Relaxed structures: amorphous La0.9Hf0.1O1.55 on 4H-SiC

The learned potential PET-MAD made the insulator by melting and quenching. DFT then relaxed each cell, the stacks only partly.

A periodic stack with two interfaces, and hydrogen caps where the channel is cut (C120H24Hf3La30O63Si120), relaxed in r2SCAN:
360
Lattice="9.2284 5.328 0 -9.2284 5.328 0 0 0 45.8969" pbc="T T T"
Si 0.038 0.072 0.007
Si -6.137 5.361 0.015
Si 1.584 2.698 0.07
Si -4.597 7.981 0.486
C 0.006 1.833 0.636
C -4.631 4.423 0.639
C -1.557 4.443 0.588
C 4.627 4.447 0.617
C -7.678 4.456 0.609
C 1.537 4.468 0.631
C -3.056 7.09 0.645
C -0.002 7.096 0.557
C 3.066 7.106 0.579
C 6.141 7.069 0.585
C -1.513 9.766 0.566
C 3.083 1.779 0.733
Si -0.005 1.792 2.508
Si -4.617 4.426 2.505
Si -1.541 4.436 2.482
Si 1.529 4.454 2.504
Si 0.004 7.104 2.465
Si 3.068 7.107 2.477
Si 6.154 7.095 2.478
Si -1.528 9.769 2.472
Si 1.542 9.761 2.493
Si 4.617 4.453 2.553
Si -6.159 7.097 2.599
Si -3.06 7.095 2.559
C -1.538 0.888 3.142
C 1.538 0.888 3.142
C -6.152 3.552 3.142
C -3.076 3.552 3.142
C 0 3.552 3.142
C 3.076 3.552 3.142
C 6.152 3.552 3.142
C -4.614 6.216 3.142
C -1.538 6.216 3.142
C 1.538 6.216 3.142
C 4.614 6.216 3.142
C 0 8.88 3.142
Si -1.538 0.888 5.036
Si 1.538 0.888 5.036
Si -6.152 3.552 5.036
Si -3.076 3.552 5.036
Si 0 3.552 5.036
Si 3.076 3.552 5.036
Si 6.152 3.552 5.036
Si -4.614 6.216 5.036
Si -1.538 6.216 5.036
Si 1.538 6.216 5.036
Si 4.614 6.216 5.036
Si 0 8.88 5.036
C -3.076 1.776 5.666
C 0 1.776 5.666
C 3.076 1.776 5.666
C -7.69 4.44 5.666
C -4.614 4.44 5.666
C -1.538 4.44 5.666
C 1.538 4.44 5.666
C 4.614 4.44 5.666
C 7.69 4.44 5.666
C -3.076 7.104 5.666
C 0 7.104 5.666
C 3.076 7.104 5.666
Si -3.076 1.776 7.554
Si 0 1.776 7.554
Si 3.076 1.776 7.554
Si -7.69 4.44 7.554
Si -4.614 4.44 7.554
Si -1.538 4.44 7.554
Si 1.538 4.44 7.554
Si 4.614 4.44 7.554
Si 7.69 4.44 7.554
Si -3.076 7.104 7.554
Si 0 7.104 7.554
Si 3.076 7.104 7.554
C 0 0 8.178
C -4.614 2.664 8.178
C -1.538 2.664 8.178
C 1.538 2.664 8.178
C 4.614 2.664 8.178
C -6.152 5.328 8.178
C -3.076 5.328 8.178
C 0 5.328 8.178
C 3.076 5.328 8.178
C 6.152 5.328 8.178
C -1.538 7.992 8.178
C 1.538 7.992 8.178
Si 0 0 10.071
Si -4.614 2.664 10.071
Si -1.538 2.664 10.071
Si 1.538 2.664 10.071
Si 4.614 2.664 10.071
Si -6.152 5.328 10.071
Si -3.076 5.328 10.071
Si 0 5.328 10.071
Si 3.076 5.328 10.071
Si 6.152 5.328 10.071
Si -1.538 7.992 10.071
Si 1.538 7.992 10.071
C -3.076 1.776 10.702
C 0 1.776 10.702
C 3.076 1.776 10.702
C -7.69 4.44 10.702
C -4.614 4.44 10.702
C -1.538 4.44 10.702
C 1.538 4.44 10.702
C 4.614 4.44 10.702
C 7.69 4.44 10.702
C -3.076 7.104 10.702
C 0 7.104 10.702
C 3.076 7.104 10.702
H -3.076 1.776 11.772
H 0 1.776 11.772
H 3.076 1.776 11.772
H -7.69 4.44 11.772
H -4.614 4.44 11.772
H -1.538 4.44 11.772
H 1.538 4.44 11.772
H 4.614 4.44 11.772
H 7.69 4.44 11.772
H -3.076 7.104 11.772
H 0 7.104 11.772
H 3.076 7.104 11.772
H -3.076 1.776 15.632
H 0 1.776 15.632
H 3.076 1.776 15.632
H -7.69 4.44 15.632
H -4.614 4.44 15.632
H -1.538 4.44 15.632
H 1.538 4.44 15.632
H 4.614 4.44 15.632
H 7.69 4.44 15.632
H -3.076 7.104 15.632
H 0 7.104 15.632
H 3.076 7.104 15.632
C -3.076 1.776 16.702
C 0 1.776 16.702
C 3.076 1.776 16.702
C -7.69 4.44 16.702
C -4.614 4.44 16.702
C -1.538 4.44 16.702
C 1.538 4.44 16.702
C 4.614 4.44 16.702
C 7.69 4.44 16.702
C -3.076 7.104 16.702
C 0 7.104 16.702
C 3.076 7.104 16.702
Si 0 0 17.333
Si -4.614 2.664 17.333
Si -1.538 2.664 17.333
Si 1.538 2.664 17.333
Si 4.614 2.664 17.333
Si -6.152 5.328 17.333
Si -3.076 5.328 17.333
Si 0 5.328 17.333
Si 3.076 5.328 17.333
Si 6.152 5.328 17.333
Si -1.538 7.992 17.333
Si 1.538 7.992 17.333
C 0 0 19.227
C -4.614 2.664 19.227
C -1.538 2.664 19.227
C 1.538 2.664 19.227
C 4.614 2.664 19.227
C -6.152 5.328 19.227
C -3.076 5.328 19.227
C 0 5.328 19.227
C 3.076 5.328 19.227
C 6.152 5.328 19.227
C -1.538 7.992 19.227
C 1.538 7.992 19.227
Si -3.076 1.776 19.85
Si 0 1.776 19.85
Si 3.076 1.776 19.85
Si -7.69 4.44 19.85
Si -4.614 4.44 19.85
Si -1.538 4.44 19.85
Si 1.538 4.44 19.85
Si 4.614 4.44 19.85
Si 7.69 4.44 19.85
Si -3.076 7.104 19.85
Si 0 7.104 19.85
Si 3.076 7.104 19.85
C -3.076 1.776 21.738
C 0 1.776 21.738
C 3.076 1.776 21.738
C -7.69 4.44 21.738
C -4.614 4.44 21.738
C -1.538 4.44 21.738
C 1.538 4.44 21.738
C 4.614 4.44 21.738
C 7.69 4.44 21.738
C -3.076 7.104 21.738
C 0 7.104 21.738
C 3.076 7.104 21.738
Si -1.538 0.888 22.369
Si 1.538 0.888 22.369
Si -6.152 3.552 22.369
Si -3.076 3.552 22.369
Si 0 3.552 22.369
Si 3.076 3.552 22.369
Si 6.152 3.552 22.369
Si -4.614 6.216 22.369
Si -1.538 6.216 22.369
Si 1.538 6.216 22.369
Si 4.614 6.216 22.369
Si 0 8.88 22.369
C -1.538 0.888 24.262
C 1.538 0.888 24.262
C -6.152 3.552 24.262
C -3.076 3.552 24.262
C 0 3.552 24.262
C 3.076 3.552 24.262
C 6.152 3.552 24.262
C -4.614 6.216 24.262
C -1.538 6.216 24.262
C 1.538 6.216 24.262
C 4.614 6.216 24.262
C 0 8.88 24.262
Si 3.065 1.774 24.83
Si -3.067 7.094 24.839
Si -0.003 1.781 24.903
Si -7.683 4.436 24.922
Si -4.617 4.424 24.904
Si -1.538 4.431 24.895
Si 1.529 4.445 24.901
Si 4.613 4.451 24.852
Si 0.006 7.105 24.904
Si 3.072 7.104 24.914
Si 6.152 7.095 24.915
Si -1.528 9.768 24.913
C 3.061 1.792 26.725
C -0.002 1.786 26.777
C -4.623 4.416 26.785
C -1.544 4.423 26.769
C 1.529 4.446 26.786
C 4.614 4.444 26.793
C -7.664 4.45 26.829
C -3.07 7.077 26.757
C 0.002 7.095 26.79
C 3.073 7.094 26.802
C 6.135 7.062 26.803
C -1.519 9.747 26.809
Si -4.609 7.979 26.97
Si 0.023 0.026 27.44
Si -1.568 2.639 27.419
Si 1.524 2.678 27.419
Si -3.09 5.273 27.388
Si -0.024 5.312 27.415
Si 3.055 5.327 27.436
Si -6.114 5.374 27.427
Si -1.531 7.964 27.415
Si 6.183 5.285 27.468
Si 1.541 7.99 27.454
Si 4.613 7.966 27.47
O 0.037 0.104 29.05
O -1.654 2.613 29.028
O 1.631 2.682 29.032
O -3.069 5.314 28.996
O -5.966 5.689 29.011
O -1.613 7.796 29.038
O 6.128 5.089 29.09
O -0.058 5.325 29.074
O 3.069 5.286 29.076
O 1.536 7.924 29.098
O 4.588 7.946 29.101
Hf 1.548 6.128 30.345
La 3.723 2.875 30.386
Hf -1.888 6.092 30.384
La -0.173 2.763 30.636
La -5.9 4.079 30.614
La -0.72 9.402 30.625
La 5.385 6.36 30.808
O 1.619 4.361 31.293
O -3.386 6.97 31.334
O -0.114 6.91 31.375
O 2.962 7.028 31.443
O -1.631 4.482 31.557
O 1.294 9.767 31.67
O 7.883 6.098 31.835
O 4.671 4.481 31.927
O 2.83 1.825 32.225
O -5.274 4.051 32.956
La 0.691 0.739 33.328
La 2.639 4.049 33.433
La -4.458 6.189 33.436
La 1.806 8.048 33.375
La -0.809 5.174 33.653
O 0.38 3.041 33.787
O -0.191 9.284 34.08
La 6.598 3.863 34.251
O 1.375 5.86 34.257
O -2.311 6.902 34.457
O 4.288 2.999 34.689
O -1.937 4.09 35.536
O 2.404 8.262 35.578
O 1.169 0.852 35.741
O -4.678 5.567 35.718
La -4.479 3.257 35.977
O 7.16 4.979 36.095
La -0.236 2.646 36.286
La 0.274 9.381 36.516
La 3.295 1.952 36.704
O 1.749 3.786 36.742
La 1.952 6.159 36.677
La -2.547 6.077 36.869
O -0.3 6.942 37.047
O 4.204 6.593 37.288
O -3.9 7.863 37.766
O -3.81 3.994 38.019
La 6.096 4.984 38.385
O 1.724 8.994 38.459
O -0.124 2.489 38.62
O -0.913 9.649 38.768
O 1.83 6.102 39.195
O -6.184 7.074 39.2
La -0.195 7.435 39.429
La 3.654 7.801 39.37
O -2.39 6.245 39.511
La 1.642 3.833 39.634
La -2.108 3.498 39.682
La -8.332 5.609 39.727
O 5.877 6.842 39.802
Hf -4.196 7.254 39.836
O 5.332 3.741 40.364
O -0.231 4.3 41.068
O -7.505 4.439 41.437
O -0.716 0.887 41.533
O 3.622 7.249 41.648
O -3.16 3.751 41.708
O -4.421 6.579 41.748
O -0.204 7.262 41.717
O 2.41 3.661 41.818
La -1.919 5.771 42.542
La 5.859 6.797 42.453
La 1.783 6.18 42.621
La -5.414 4.333 42.67
La -0.322 9.403 42.787
La 0.171 2.591 42.854
La 3.966 2.996 43.181
O -1.657 2.635 44.214
O -4.614 2.671 44.218
O 6.099 5.131 44.156
O -0.002 5.198 44.158
O 3.183 5.213 44.242
O -1.663 7.881 44.186
O 1.502 8.075 44.165
O 0.123 0.296 44.306
O -3.271 5.393 44.285
O -6.08 5.661 44.33
O 1.882 2.717 44.373
Si -1.578 2.663 45.847
Si -0.012 5.306 45.807
Si 6.181 5.294 45.781
Si -1.539 7.979 45.805
Si 1.532 8.016 45.807
Si 4.613 7.982 45.839
Si -3.124 5.302 45.882
Si 3.071 5.33 45.863

A periodic stack with two interfaces, and hydrogen caps where the channel is cut (C120H24Hf3La30O63Si120), relaxed in r2SCAN:
360
Lattice="9.2284 5.328 0 -9.2284 5.328 0 0 0 46.2322" pbc="T T T"
Si -0.083 0.057 0.038
Si 3.014 5.318 -0.003
Si 6.117 5.279 0.025
Si -1.538 8.052 0.031
Si -4.614 7.989 0.458
C -0.012 1.817 0.644
C -4.602 4.434 0.573
C 1.502 4.443 0.625
C -7.702 4.482 0.556
C -1.55 4.457 0.593
C -6.163 7.096 0.633
C -0.007 7.127 0.612
C 3.061 7.117 0.56
C 6.145 7.094 0.562
C 4.564 4.447 0.689
C 7.66 4.46 0.699
C -3.065 7.115 0.673
Si -3.071 1.778 2.474
Si -0.008 1.79 2.507
Si -7.689 4.443 2.474
Si -4.61 4.428 2.476
Si -1.54 4.436 2.482
Si 1.522 4.442 2.5
Si 7.69 4.447 2.537
Si 0.006 7.109 2.494
Si 3.069 7.109 2.474
Si 4.605 4.449 2.578
Si -6.163 7.096 2.557
Si -3.065 7.098 2.568
C -1.538 0.888 3.142
C 1.538 0.888 3.142
C -6.152 3.552 3.142
C -3.076 3.552 3.142
C 0 3.552 3.142
C 3.076 3.552 3.142
C 6.152 3.552 3.142
C -4.614 6.216 3.142
C -1.538 6.216 3.142
C 1.538 6.216 3.142
C 4.614 6.216 3.142
C 0 8.88 3.142
Si -1.538 0.888 5.036
Si 1.538 0.888 5.036
Si -6.152 3.552 5.036
Si -3.076 3.552 5.036
Si 0 3.552 5.036
Si 3.076 3.552 5.036
Si 6.152 3.552 5.036
Si -4.614 6.216 5.036
Si -1.538 6.216 5.036
Si 1.538 6.216 5.036
Si 4.614 6.216 5.036
Si 0 8.88 5.036
C -3.076 1.776 5.666
C 0 1.776 5.666
C 3.076 1.776 5.666
C -7.69 4.44 5.666
C -4.614 4.44 5.666
C -1.538 4.44 5.666
C 1.538 4.44 5.666
C 4.614 4.44 5.666
C 7.69 4.44 5.666
C -3.076 7.104 5.666
C 0 7.104 5.666
C 3.076 7.104 5.666
Si -3.076 1.776 7.554
Si 0 1.776 7.554
Si 3.076 1.776 7.554
Si -7.69 4.44 7.554
Si -4.614 4.44 7.554
Si -1.538 4.44 7.554
Si 1.538 4.44 7.554
Si 4.614 4.44 7.554
Si 7.69 4.44 7.554
Si -3.076 7.104 7.554
Si 0 7.104 7.554
Si 3.076 7.104 7.554
C 0 0 8.178
C -4.614 2.664 8.178
C -1.538 2.664 8.178
C 1.538 2.664 8.178
C 4.614 2.664 8.178
C -6.152 5.328 8.178
C -3.076 5.328 8.178
C 0 5.328 8.178
C 3.076 5.328 8.178
C 6.152 5.328 8.178
C -1.538 7.992 8.178
C 1.538 7.992 8.178
Si 0 0 10.071
Si -4.614 2.664 10.071
Si -1.538 2.664 10.071
Si 1.538 2.664 10.071
Si 4.614 2.664 10.071
Si -6.152 5.328 10.071
Si -3.076 5.328 10.071
Si 0 5.328 10.071
Si 3.076 5.328 10.071
Si 6.152 5.328 10.071
Si -1.538 7.992 10.071
Si 1.538 7.992 10.071
C -3.076 1.776 10.702
C 0 1.776 10.702
C 3.076 1.776 10.702
C -7.69 4.44 10.702
C -4.614 4.44 10.702
C -1.538 4.44 10.702
C 1.538 4.44 10.702
C 4.614 4.44 10.702
C 7.69 4.44 10.702
C -3.076 7.104 10.702
C 0 7.104 10.702
C 3.076 7.104 10.702
H -3.076 1.776 11.772
H 0 1.776 11.772
H 3.076 1.776 11.772
H -7.69 4.44 11.772
H -4.614 4.44 11.772
H -1.538 4.44 11.772
H 1.538 4.44 11.772
H 4.614 4.44 11.772
H 7.69 4.44 11.772
H -3.076 7.104 11.772
H 0 7.104 11.772
H 3.076 7.104 11.772
H -3.076 1.776 15.632
H 0 1.776 15.632
H 3.076 1.776 15.632
H -7.69 4.44 15.632
H -4.614 4.44 15.632
H -1.538 4.44 15.632
H 1.538 4.44 15.632
H 4.614 4.44 15.632
H 7.69 4.44 15.632
H -3.076 7.104 15.632
H 0 7.104 15.632
H 3.076 7.104 15.632
C -3.076 1.776 16.702
C 0 1.776 16.702
C 3.076 1.776 16.702
C -7.69 4.44 16.702
C -4.614 4.44 16.702
C -1.538 4.44 16.702
C 1.538 4.44 16.702
C 4.614 4.44 16.702
C 7.69 4.44 16.702
C -3.076 7.104 16.702
C 0 7.104 16.702
C 3.076 7.104 16.702
Si 0 0 17.333
Si -4.614 2.664 17.333
Si -1.538 2.664 17.333
Si 1.538 2.664 17.333
Si 4.614 2.664 17.333
Si -6.152 5.328 17.333
Si -3.076 5.328 17.333
Si 0 5.328 17.333
Si 3.076 5.328 17.333
Si 6.152 5.328 17.333
Si -1.538 7.992 17.333
Si 1.538 7.992 17.333
C 0 0 19.227
C -4.614 2.664 19.227
C -1.538 2.664 19.227
C 1.538 2.664 19.227
C 4.614 2.664 19.227
C -6.152 5.328 19.227
C -3.076 5.328 19.227
C 0 5.328 19.227
C 3.076 5.328 19.227
C 6.152 5.328 19.227
C -1.538 7.992 19.227
C 1.538 7.992 19.227
Si -3.076 1.776 19.85
Si 0 1.776 19.85
Si 3.076 1.776 19.85
Si -7.69 4.44 19.85
Si -4.614 4.44 19.85
Si -1.538 4.44 19.85
Si 1.538 4.44 19.85
Si 4.614 4.44 19.85
Si 7.69 4.44 19.85
Si -3.076 7.104 19.85
Si 0 7.104 19.85
Si 3.076 7.104 19.85
C -3.076 1.776 21.738
C 0 1.776 21.738
C 3.076 1.776 21.738
C -7.69 4.44 21.738
C -4.614 4.44 21.738
C -1.538 4.44 21.738
C 1.538 4.44 21.738
C 4.614 4.44 21.738
C 7.69 4.44 21.738
C -3.076 7.104 21.738
C 0 7.104 21.738
C 3.076 7.104 21.738
Si -1.538 0.888 22.369
Si 1.538 0.888 22.369
Si -6.152 3.552 22.369
Si -3.076 3.552 22.369
Si 0 3.552 22.369
Si 3.076 3.552 22.369
Si 6.152 3.552 22.369
Si -4.614 6.216 22.369
Si -1.538 6.216 22.369
Si 1.538 6.216 22.369
Si 4.614 6.216 22.369
Si 0 8.88 22.369
C -1.538 0.888 24.262
C 1.538 0.888 24.262
C -6.152 3.552 24.262
C -3.076 3.552 24.262
C 0 3.552 24.262
C 3.076 3.552 24.262
C 6.152 3.552 24.262
C -4.614 6.216 24.262
C -1.538 6.216 24.262
C 1.538 6.216 24.262
C 4.614 6.216 24.262
C 0 8.88 24.262
Si 4.62 4.446 24.836
Si -6.159 7.097 24.815
Si -3.065 7.094 24.838
Si -3.06 1.769 24.929
Si 0 1.776 24.923
Si -4.622 4.421 24.894
Si -1.539 4.439 24.928
Si 1.532 4.446 24.88
Si 0.015 7.108 24.921
Si 3.067 7.105 24.912
Si -1.525 9.763 24.916
Si 1.535 9.755 24.911
C 1.553 4.44 26.734
C 4.641 4.427 26.746
C -6.144 7.089 26.691
C 0.032 1.772 26.824
C -4.646 4.394 26.773
C -1.542 4.457 26.844
C -3.061 7.07 26.754
C 0.034 7.097 26.811
C 3.082 7.081 26.802
C 6.197 7.066 26.844
C -1.512 9.725 26.811
C 1.537 9.748 26.793
Si -4.604 7.964 26.956
Si 1.588 2.693 27.377
Si -6.18 5.333 27.369
Si -3.155 5.295 27.409
Si 0.056 5.324 27.445
Si 3.085 5.297 27.373
Si -1.512 7.938 27.436
Si 4.63 7.929 27.427
Si -1.485 2.68 27.496
Si 6.198 5.259 27.461
Si 1.564 7.991 27.522
Si 0.02 10.634 27.471
O 1.876 2.759 28.953
O 3.24 5.176 28.974
O -3.424 5.378 29.02
O -6.278 5.555 28.969
O -1.617 7.724 29.046
O -1.412 2.765 29.133
O 6.144 5.059 29.086
O 0.196 5.329 29.07
O 4.658 7.868 29.062
O 0.006 10.607 29.098
O 1.625 8.009 29.176
La 4.409 3.59 30.433
La -1.658 5.483 30.448
La -5.292 4.26 30.451
La 1.08 1.566 30.631
La 6.403 6.902 30.561
La 2.071 6.136 30.686
La -0.694 8.941 30.795
O 4.588 5.621 31.539
O 2.458 3.569 31.61
O 8.192 5.827 31.641
O -2.885 7.903 31.617
O -3.089 3.954 31.744
O 0.034 6.512 31.713
O -6.608 5.598 31.795
O 2.731 7.86 32.801
O -0.783 8.771 33.31
O -0.208 2.681 33.572
Hf -2.868 7.873 33.605
La -5.732 4.75 33.832
La 4.332 6.195 33.821
O -4.693 7.045 33.844
La 2.179 2.884 33.94
La -2.002 4.011 33.981
La 8.465 5.629 34.045
La 0.686 7.074 33.988
O 6.067 4.398 34.401
O 2.38 5.207 34.448
O -1.75 6.337 34.379
O -4.042 2.986 34.488
O -7.676 5.731 34.499
O 0.645 6.66 36.265
O 1.967 2.854 36.354
O -2.418 3.991 36.414
O 4.591 6.343 36.392
O -5.744 4.255 36.53
O 8.481 5.437 36.485
Hf -4.187 3.03 36.637
La -7.648 5.958 36.808
La 6.304 4.541 36.909
La 2.373 5.179 37.005
La -1.377 6.049 37.079
O -2.909 7.674 37.316
O -3.997 2.783 38.613
O 0.595 4.905 38.664
O 3.84 3.963 38.812
O -7.368 6.019 39.141
O 6.628 4.763 39.215
O 2.623 6.752 39.275
La -6.074 3.944 39.588
O -1.426 6.48 39.557
O 0.697 8.642 39.626
La 1.815 3.02 39.733
La -3.59 7.503 39.736
La 8.777 5.318 39.842
Hf 0.653 6.657 39.836
La 4.749 5.984 39.914
La -2.183 3.854 40.007
O -4.214 5.269 40.17
O -0.348 2.419 40.592
O -3.509 2.437 41.474
O 0.846 6.19 41.736
O 2.369 3.136 41.9
O -6.308 3.721 41.921
O 8.516 4.963 42.002
O -1.799 4.662 42.118
O 4.57 5.261 42.126
O -3.525 7.461 42.081
La -4.112 4.492 42.836
La -1.373 6.84 42.947
La 0.258 3.662 43.001
La 2.923 6.845 42.992
La 6.846 6.261 43.086
La 4.152 3.346 43.348
La -7.934 4.866 43.274
O -1.504 2.694 44.515
O -5.993 5.437 44.526
O 4.629 7.959 44.467
O 1.497 8.102 44.51
O 1.642 2.598 44.595
O 3.021 5.186 44.61
O -0.009 5.402 44.552
O -3.031 5.58 44.585
O 5.877 5.031 44.677
O 8.909 5.493 44.676
O -1.627 8.139 44.676
Si 4.618 7.981 46.117
Si -1.538 2.684 46.155
Si 1.52 2.67 46.208
Si -6.109 5.335 46.155
Si -3.068 5.357 46.186
Si -0.021 5.358 46.183
Si 1.507 8.025 46.159
